Relaxed structures from a DFT study of interstitial Cu at the 90° Shockley partial in Si (Fd-3m)

They can include metastable forms and reference structures, such as a clean host or a free molecule. Learned potentials proposed many of the starting structures, and made any amorphous part.

The host after the guest has left (Si576), relaxed in r2SCAN:
576
Lattice="18.8433 -18.9121 -0.0004 21.0148 18.9121 -0.0003 0 0 15.3992" pbc="T T T"
Si 16.461 -12.991 0.037
Si 23.087 -12.997 0.042
Si 18.673 -12.212 0.034
Si 25.259 -12.162 0.036
Si 11.956 -9.81 0.023
Si 7.474 -6.657 0.044
Si 9.703 -5.787 0.041
Si 31.718 -2.782 0.045
Si 30.87 3.514 0.03
Si 30.793 5.886 0.024
Si 33.006 6.721 0.034
Si 28.498 9.856 0.023
Si 15.157 12.181 0.017
Si 21.752 12.203 0.028
Si 17.334 13.004 0.025
Si 23.968 12.99 0.039
Si 21.012 -16.157 0.092
Si 16.565 -15.35 0.074
Si 9.692 -3.371 0.064
Si 5.064 -2.753 0.1
Si 25.734 -0.601 0.128
Si 35.37 2.765 0.079
Si 8.651 2.895 0.126
Si 4.345 3.563 0.096
Si 17.236 15.358 0.068
Si 23.868 15.351 0.08
Si 19.415 16.16 0.08
Si 31.442 -0.418 0.188
Si 37.951 -0.393 0.169
Si 2.482 0.398 0.179
Si 35.696 0.408 0.209
Si 4.739 -0.397 0.252
Si 9.091 0.617 0.53
Si 27.905 -0.624 1.228
Si 11.36 0.629 1.426
Si 28.474 -2.869 1.741
Si 15.741 -0.394 1.697
Si 30.72 -6.768 1.842
Si 19.864 -3.556 1.848
Si 13.143 -3.471 1.825
Si 15.442 -2.74 1.825
Si 22.293 -0.405 1.824
Si 18.003 0.393 1.767
Si 24.507 0.378 1.844
Si 18.29 2.742 1.821
Si 24.987 2.706 1.834
Si 11.78 2.91 1.784
Si 27.324 3.425 1.784
Si 20.53 3.541 1.838
Si 13.994 3.6 1.803
Si 14.054 5.94 1.84
Si 21.929 -9.872 1.922
Si 15.296 -9.835 1.925
Si 28.519 -9.798 1.865
Si 17.525 -9.059 1.918
Si 24.122 -9.079 1.916
Si 17.546 -6.697 1.881
Si 24.116 -6.749 1.885
Si 26.322 -6.025 1.875
Si 13.082 -5.851 1.877
Si 19.774 -5.915 1.878
Si 32.888 -5.933 1.924
Si 26.336 -3.72 1.855
Si 22.09 -2.762 1.85
Si 27.36 5.824 1.856
Si 20.638 5.901 1.87
Si 29.611 6.63 1.941
Si 16.26 6.707 1.864
Si 22.874 6.686 1.881
Si 9.688 6.798 1.86
Si 29.612 9.034 1.95
Si 16.278 9.052 1.896
Si 22.902 9.051 1.914
Si 11.897 9.824 1.856
Si 25.134 9.836 1.922
Si 18.476 9.852 1.909
Si 18.435 12.208 1.944
Si 17.698 -16.149 2.008
Si 19.894 -15.36 2.009
Si 13.107 -13.001 1.969
Si 19.783 -13.007 1.966
Si 15.331 -12.204 1.96
Si 21.979 -12.219 1.963
Si 10.818 -9.021 1.951
Si 10.824 -6.618 1.955
Si 6.317 -5.89 1.974
Si 32.81 -3.586 1.96
Si 6.243 -3.518 2.012
Si 34.963 -2.751 1.992
Si 8.463 -2.651 2.025
Si 31.984 2.705 2.003
Si 5.443 2.764 2.032
Si 34.206 3.541 2
Si 7.572 3.657 2.039
Si 7.511 5.989 1.968
Si 25.107 12.209 1.957
Si 20.636 12.997 1.957
Si 20.53 15.353 1.998
Si 22.728 16.144 2.011
Si 1.413 -0.407 2.097
Si 34.549 -0.409 2.121
Si 39.02 0.404 2.086
Si 32.234 0.344 2.243
Si 5.808 0.417 2.201
Si 8.088 -0.313 2.389
Si 12.375 -0.303 3.421
Si 27.759 0.326 3.422
Si 14.668 0.408 3.599
Si 29.612 -6.008 3.737
Si 29.583 -3.687 3.677
Si 12.021 -2.645 3.742
Si 19.034 -0.404 3.723
Si 28.36 2.633 3.742
Si 15.001 2.752 3.721
Si 17.225 3.538 3.75
Si 10.78 3.758 3.735
Si 18.632 -9.851 3.849
Si 25.222 -9.839 3.844
Si 14.165 -9.052 3.846
Si 20.844 -9.065 3.843
Si 27.423 -9.072 3.803
Si 27.416 -6.759 3.794
Si 14.188 -6.67 3.808
Si 20.86 -6.709 3.809
Si 16.44 -5.907 3.801
Si 23.07 -5.915 3.805
Si 23.15 -3.561 3.779
Si 16.531 -3.543 3.761
Si 18.787 -2.759 3.771
Si 25.36 -2.778 3.757
Si 25.545 -0.415 3.755
Si 21.27 0.404 3.755
Si 21.61 2.75 3.764
Si 23.884 3.53 3.763
Si 17.327 5.896 3.784
Si 23.981 5.894 3.801
Si 10.784 6.063 3.772
Si 13.001 6.748 3.769
Si 19.544 6.694 3.798
Si 26.24 6.651 3.792
Si 26.262 9.038 3.837
Si 12.997 9.07 3.78
Si 19.572 9.053 3.829
Si 21.789 9.841 3.842
Si 15.19 9.855 3.816
Si 15.148 12.196 3.845
Si 21.012 -16.16 3.942
Si 16.563 -15.353 3.926
Si 16.46 -12.993 3.89
Si 23.085 -13.002 3.894
Si 18.673 -12.21 3.886
Si 25.257 -12.17 3.889
Si 11.926 -9.852 3.875
Si 7.473 -6.658 3.894
Si 9.703 -5.788 3.892
Si 9.692 -3.372 3.914
Si 31.73 -2.859 3.912
Si 5.065 -2.754 3.949
Si 35.366 2.76 3.932
Si 30.713 3.368 3.891
Si 4.344 3.559 3.947
Si 30.712 5.788 3.881
Si 32.947 6.659 3.887
Si 28.495 9.855 3.873
Si 21.752 12.202 3.876
Si 17.331 13.005 3.869
Si 23.968 12.989 3.887
Si 23.869 15.349 3.928
Si 17.225 15.358 3.91
Si 19.406 16.157 3.924
Si 37.917 -0.399 3.996
Si 2.485 0.395 4.027
Si 35.643 0.396 4.029
Si 8.654 2.895 3.976
Si 4.742 -0.398 4.101
Si 31.248 -0.581 4.261
Si 9.097 0.617 4.38
Si 28.978 -0.62 5.166
Si 11.366 0.629 5.278
Si 28.612 -2.895 5.615
Si 15.727 -0.394 5.56
Si 17.982 0.397 5.642
Si 11.783 2.911 5.635
Si 28.523 -9.81 5.721
Si 30.715 -6.76 5.675
Si 17.545 -6.698 5.732
Si 24.151 -6.708 5.729
Si 13.078 -5.855 5.729
Si 19.775 -5.911 5.73
Si 26.355 -5.939 5.706
Si 19.872 -3.553 5.7
Si 26.404 -3.601 5.674
Si 13.139 -3.474 5.678
Si 22.101 -2.751 5.702
Si 15.436 -2.741 5.681
Si 22.334 -0.398 5.679
Si 24.566 0.404 5.689
Si 18.287 2.744 5.676
Si 24.957 2.742 5.703
Si 20.528 3.545 5.694
Si 27.261 3.479 5.678
Si 13.997 3.6 5.656
Si 14.056 5.941 5.69
Si 20.636 5.904 5.722
Si 27.336 5.858 5.728
Si 16.262 6.708 5.711
Si 22.872 6.687 5.732
Si 9.692 6.789 5.713
Si 16.277 9.055 5.737
Si 11.895 9.829 5.697
Si 13.093 -13.017 5.815
Si 19.79 -13.001 5.815
Si 15.32 -12.212 5.806
Si 21.986 -12.207 5.812
Si 21.943 -9.854 5.771
Si 15.291 -9.842 5.774
Si 17.521 -9.06 5.768
Si 24.139 -9.05 5.763
Si 10.812 -9.027 5.801
Si 10.822 -6.622 5.805
Si 32.899 -5.968 5.781
Si 6.316 -5.891 5.823
Si 32.828 -3.636 5.824
Si 34.967 -2.759 5.842
Si 31.957 2.662 5.84
Si 34.182 3.524 5.84
Si 7.513 5.985 5.819
Si 29.595 6.626 5.797
Si 29.608 9.031 5.799
Si 22.901 9.051 5.764
Si 18.478 9.85 5.758
Si 25.134 9.832 5.769
Si 18.435 12.205 5.789
Si 25.107 12.205 5.805
Si 20.636 12.993 5.805
Si 20.529 15.351 5.842
Si 17.702 -16.148 5.854
Si 19.898 -15.356 5.857
Si 6.243 -3.519 5.861
Si 8.463 -2.652 5.874
Si 1.404 -0.41 5.935
Si 39.005 0.401 5.914
Si 5.445 2.762 5.881
Si 7.573 3.655 5.888
Si 22.727 16.142 5.857
Si 34.591 -0.413 5.987
Si 5.814 0.416 6.048
Si 32.299 0.315 6.13
Si 8.091 -0.314 6.236
Si 28.028 0.314 7.226
Si 12.374 -0.303 7.279
Si 25.741 -0.406 7.518
Si 14.668 0.41 7.464
Si 27.422 -9.054 7.644
Si 27.419 -6.735 7.63
Si 29.634 -6.045 7.605
Si 23.091 -5.895 7.65
Si 29.639 -3.74 7.558
Si 16.538 -3.54 7.612
Si 23.189 -3.54 7.62
Si 18.797 -2.754 7.622
Si 25.411 -2.75 7.597
Si 12.019 -2.645 7.594
Si 19.06 -0.402 7.577
Si 21.307 0.406 7.611
Si 28.401 2.649 7.579
Si 15.004 2.754 7.577
Si 21.608 2.755 7.624
Si 17.229 3.541 7.608
Si 23.871 3.544 7.635
Si 10.779 3.755 7.586
Si 17.328 5.9 7.637
Si 10.784 6.059 7.626
Si 12.998 6.752 7.616
Si 12.995 9.076 7.627
Si 16.462 -12.991 7.735
Si 23.089 -12.997 7.742
Si 18.676 -12.205 7.733
Si 25.26 -12.164 7.736
Si 11.93 -9.849 7.723
Si 18.638 -9.845 7.696
Si 25.226 -9.831 7.691
Si 20.852 -9.054 7.691
Si 14.168 -9.049 7.695
Si 7.472 -6.658 7.744
Si 14.191 -6.668 7.658
Si 20.877 -6.696 7.656
Si 16.444 -5.903 7.651
Si 9.701 -5.788 7.741
Si 30.734 3.38 7.736
Si 30.723 5.796 7.729
Si 23.974 5.905 7.662
Si 19.548 6.691 7.655
Si 26.228 6.672 7.66
Si 32.953 6.665 7.735
Si 19.573 9.05 7.681
Si 26.256 9.051 7.696
Si 15.196 9.838 7.667
Si 21.791 9.834 7.697
Si 28.494 9.856 7.724
Si 15.161 12.17 7.699
Si 21.753 12.197 7.727
Si 17.336 12.999 7.718
Si 23.969 12.983 7.737
Si 21.017 -16.157 7.787
Si 16.563 -15.35 7.769
Si 9.691 -3.372 7.764
Si 31.772 -2.889 7.777
Si 5.064 -2.755 7.796
Si 37.945 -0.398 7.846
Si 35.367 2.758 7.772
Si 8.652 2.895 7.826
Si 4.348 3.563 7.794
Si 23.869 15.345 7.775
Si 17.236 15.352 7.757
Si 19.415 16.155 7.771
Si 4.743 -0.399 7.943
Si 2.49 0.397 7.861
Si 35.686 0.399 7.882
Si 31.33 -0.608 8.144
Si 9.09 0.616 8.231
Si 29.071 -0.611 9.08
Si 11.355 0.629 9.129
Si 15.75 -0.393 9.416
Si 30.729 -6.776 9.545
Si 26.434 -3.589 9.521
Si 13.142 -3.471 9.527
Si 19.896 -3.542 9.545
Si 28.647 -2.889 9.464
Si 15.441 -2.738 9.53
Si 22.133 -2.739 9.543
Si 22.436 -0.392 9.508
Si 18.019 0.394 9.503
Si 24.708 0.395 9.492
Si 18.297 2.744 9.534
Si 24.993 2.741 9.548
Si 11.78 2.91 9.486
Si 27.291 3.481 9.521
Si 13.992 3.606 9.505
Si 14.052 5.947 9.54
Si 15.298 -9.835 9.622
Si 21.95 -9.847 9.619
Si 28.519 -9.797 9.567
Si 17.529 -9.053 9.616
Si 10.816 -9.022 9.649
Si 24.145 -9.041 9.611
Si 17.557 -6.69 9.579
Si 24.163 -6.697 9.576
Si 32.917 -5.991 9.633
Si 13.081 -5.851 9.577
Si 19.79 -5.901 9.576
Si 26.369 -5.927 9.553
Si 20.541 3.538 9.562
Si 20.641 5.899 9.582
Si 27.349 5.859 9.576
Si 29.605 6.633 9.644
Si 16.26 6.71 9.564
Si 22.879 6.678 9.602
Si 9.688 6.798 9.561
Si 22.903 9.046 9.624
Si 29.612 9.036 9.648
Si 16.277 9.055 9.595
Si 11.9 9.819 9.557
Si 18.478 9.85 9.608
Si 25.134 9.831 9.632
Si 18.437 12.203 9.64
Si 17.712 -16.142 9.696
Si 19.906 -15.35 9.703
Si 13.104 -13.01 9.661
Si 19.796 -12.994 9.662
Si 15.329 -12.205 9.654
Si 21.992 -12.201 9.659
Si 10.824 -6.618 9.654
Si 6.314 -5.89 9.673
Si 32.868 -3.665 9.679
Si 6.24 -3.518 9.711
Si 34.994 -2.764 9.695
Si 8.46 -2.651 9.724
Si 31.98 2.666 9.686
Si 5.442 2.764 9.731
Si 34.2 3.531 9.685
Si 7.571 3.657 9.738
Si 7.511 5.988 9.668
Si 25.105 12.205 9.662
Si 20.638 12.993 9.654
Si 20.532 15.349 9.691
Si 22.731 16.142 9.705
Si 1.43 -0.406 9.777
Si 34.649 -0.412 9.836
Si 39.049 0.41 9.751
Si 5.802 0.416 9.899
Si 32.374 0.323 9.98
Si 8.082 -0.314 10.087
Si 12.369 -0.303 11.122
Si 28.109 0.329 11.117
Si 14.659 0.412 11.301
Si 29.649 -3.724 11.421
Si 25.43 -2.744 11.444
Si 12.018 -2.644 11.441
Si 19.129 -0.404 11.43
Si 25.822 -0.407 11.391
Si 28.439 2.665 11.427
Si 14.998 2.756 11.422
Si 10.776 3.759 11.434
Si 18.645 -9.838 11.544
Si 25.227 -9.828 11.54
Si 14.175 -9.041 11.542
Si 20.859 -9.048 11.539
Si 27.422 -9.047 11.495
Si 14.197 -6.661 11.505
Si 20.885 -6.69 11.504
Si 27.421 -6.726 11.483
Si 29.636 -6.033 11.462
Si 16.451 -5.898 11.497
Si 23.1 -5.889 11.497
Si 16.548 -3.535 11.457
Si 23.204 -3.532 11.467
Si 18.811 -2.75 11.465
Si 21.419 0.386 11.474
Si 21.647 2.741 11.484
Si 17.223 3.544 11.454
Si 23.924 3.501 11.51
Si 17.325 5.901 11.487
Si 23.997 5.875 11.524
Si 10.782 6.064 11.473
Si 26.251 6.646 11.525
Si 19.543 6.696 11.503
Si 12.998 6.753 11.472
Si 12.996 9.076 11.489
Si 19.571 9.055 11.532
Si 15.195 9.843 11.527
Si 21.788 9.842 11.547
Si 21.012 -16.157 11.639
Si 16.585 -15.339 11.614
Si 16.475 -12.98 11.582
Si 23.087 -12.996 11.591
Si 18.686 -12.197 11.581
Si 25.259 -12.162 11.586
Si 11.937 -9.839 11.571
Si 7.472 -6.656 11.592
Si 9.702 -5.786 11.59
Si 9.69 -3.371 11.613
Si 31.804 -2.911 11.614
Si 5.062 -2.753 11.648
Si 35.396 2.771 11.612
Si 30.765 3.401 11.579
Si 4.344 3.563 11.645
Si 30.738 5.812 11.574
Si 32.968 6.677 11.582
Si 26.265 9.036 11.553
Si 28.497 9.859 11.573
Si 15.162 12.178 11.567
Si 21.751 12.204 11.579
Si 17.342 12.995 11.571
Si 23.967 12.99 11.589
Si 17.245 15.345 11.613
Si 23.867 15.351 11.628
Si 19.423 16.154 11.622
Si 38.004 -0.393 11.678
Si 2.48 0.397 11.723
Si 35.779 0.42 11.696
Si 8.651 2.896 11.675
Si 4.737 -0.397 11.8
Si 31.441 -0.623 11.961
Si 9.088 0.617 12.08
Si 29.233 -0.601 12.914
Si 11.356 0.63 12.976
Si 15.741 -0.392 13.245
Si 28.641 -2.85 13.319
Si 18.005 0.395 13.316
Si 11.778 2.911 13.334
Si 28.52 -9.798 13.415
Si 30.722 -6.757 13.408
Si 17.559 -6.686 13.426
Si 24.162 -6.695 13.428
Si 19.791 -5.902 13.423
Si 26.369 -5.911 13.406
Si 13.084 -5.848 13.425
Si 26.421 -3.567 13.388
Si 13.144 -3.469 13.373
Si 19.896 -3.541 13.39
Si 15.443 -2.737 13.373
Si 22.136 -2.747 13.393
Si 22.542 -0.41 13.406
Si 18.293 2.744 13.373
Si 25.06 2.699 13.441
Si 27.366 3.43 13.408
Si 20.535 3.542 13.393
Si 13.991 3.602 13.354
Si 27.38 5.828 13.447
Si 14.053 5.942 13.391
Si 20.638 5.902 13.422
Si 16.259 6.709 13.415
Si 22.875 6.685 13.437
Si 9.689 6.798 13.409
Si 16.277 9.054 13.449
Si 11.897 9.832 13.413
Si 13.125 -12.986 13.508
Si 19.792 -12.996 13.514
Si 15.345 -12.191 13.501
Si 21.99 -12.202 13.51
Si 15.306 -9.823 13.471
Si 21.948 -9.848 13.469
Si 10.823 -9.015 13.498
Si 17.534 -9.048 13.463
Si 24.145 -9.04 13.46
Si 10.827 -6.613 13.502
Si 32.908 -5.965 13.498
Si 6.315 -5.89 13.524
Si 34.991 -2.764 13.541
Si 24.895 0.333 13.46
Si 32.033 2.709 13.513
Si 34.237 3.56 13.526
Si 7.511 5.989 13.517
Si 29.624 6.645 13.494
Si 29.618 9.044 13.495
Si 22.903 9.051 13.466
Si 25.134 9.836 13.475
Si 18.477 9.852 13.461
Si 18.437 12.207 13.496
Si 25.106 12.209 13.508
Si 20.636 12.998 13.508
Si 20.531 15.355 13.548
Si 17.704 -16.143 13.555
Si 19.9 -15.352 13.557
Si 32.844 -3.632 13.559
Si 6.24 -3.518 13.562
Si 8.461 -2.651 13.574
Si 1.413 -0.405 13.645
Si 34.772 -0.4 13.632
Si 39.021 0.407 13.631
Si 5.442 2.764 13.581
Si 7.57 3.657 13.588
Si 22.729 16.146 13.56
Si 32.572 0.385 13.716
Si 5.804 0.417 13.751
Si 8.084 -0.313 13.938
Si 12.373 -0.303 14.97
Si 14.667 0.409 15.145
Si 29.28 0.39 15.066
Si 19.078 -0.402 15.243
Si 27.423 -9.048 15.341
Si 27.417 -6.727 15.332
Si 29.625 -5.999 15.322
Si 16.454 -5.894 15.347
Si 29.601 -3.679 15.283
Si 23.117 -3.609 15.326
Si 16.546 -3.533 15.304
Si 25.321 -2.884 15.339
Si 18.805 -2.752 15.309
Si 12.02 -2.645 15.29
Si 21.335 0.398 15.259
Si 21.624 2.748 15.312
Si 28.648 2.691 15.291
Si 15 2.753 15.27
Si 17.225 3.54 15.299
Si 23.894 3.525 15.322
Si 10.776 3.759 15.284
Si 17.326 5.898 15.334
Si 10.782 6.063 15.322
Si 12.998 6.749 15.319
Si 19.544 6.694 15.349
Si 12.996 9.071 15.334
Si 18.629 -9.855 15.395
Si 25.226 -9.828 15.39
Si 20.84 -9.075 15.39
Si 14.189 -9.024 15.393
Si 14.203 -6.651 15.355
Si 20.852 -6.724 15.355
Si 23.059 -5.947 15.353
Si 23.986 5.892 15.355
Si 26.241 6.659 15.354
Si 26.263 9.044 15.393
Si 19.572 9.054 15.381
Si 15.193 9.845 15.377
Si 21.789 9.842 15.393
